Relaxed structures: Fm-3m TbAs(100) on P-6m2 WC(10-10)

1 cell of TbAs(100) on 2 of WC(10-10), with [01-1] along [1-213]; the film is strained by −0.2% and −2.7% in the plane and +0.6% along its normal. The learned potential PET-MAD placed the film on the substrate, for up to three pairs of terminations. DFT then relaxed up to 6 Å on each side of the interface, with the rest of the substrate held and the rest of the film rigid, and the same atoms of each slab alone.

The interface (4 As, 10 C, 4 Tb and 10 W atoms), relaxed in r2SCAN+rVV10:
28
Lattice="2.8329 2.9049 0 -2.8329 2.9049 0 0 0 35.84" pbc="T T F"
W -0.002 2.905 7.069
W 2.83 2.905 7.069
C 1.413 1.452 7.795
C 1.413 4.357 7.795
W -0.001 1.452 9.5
W -0.002 4.357 9.5
C -1.421 2.905 10.356
C 1.411 2.905 10.356
W 0 0 12.03
W 0 2.905 12.03
C -1.416 1.453 12.868
C 1.416 1.453 12.868
W -0.001 1.452 14.541
W 0.001 4.357 14.541
C -1.417 2.902 15.375
C 1.416 2.908 15.374
W 0 0 17.037
W 0 2.905 17.037
C 1.416 1.453 17.723
C -1.416 1.453 17.776
As 1.399 4.358 19.813
Tb 1.4 1.453 20.076
As 1.407 1.454 22.931
Tb 1.406 4.359 22.919
Tb 1.407 1.454 25.834
As 1.407 4.36 25.803
Tb 1.405 4.36 28.636
As 1.407 1.456 28.786

The strained slab of Fm-3m TbAs(100) alone (4 As and 4 Tb atoms), relaxed in r2SCAN+rVV10:
8
Lattice="2.8329 2.9049 0 -2.8329 2.9049 0 0 0 22.4" pbc="T T F"
As 1.407 4.364 6.779
Tb 1.405 1.459 6.932
Tb 1.407 4.362 9.727
As 1.407 1.459 9.768
As 1.408 4.36 12.639
Tb 1.408 1.454 12.669
Tb 1.406 4.361 15.471
As 1.408 1.456 15.621
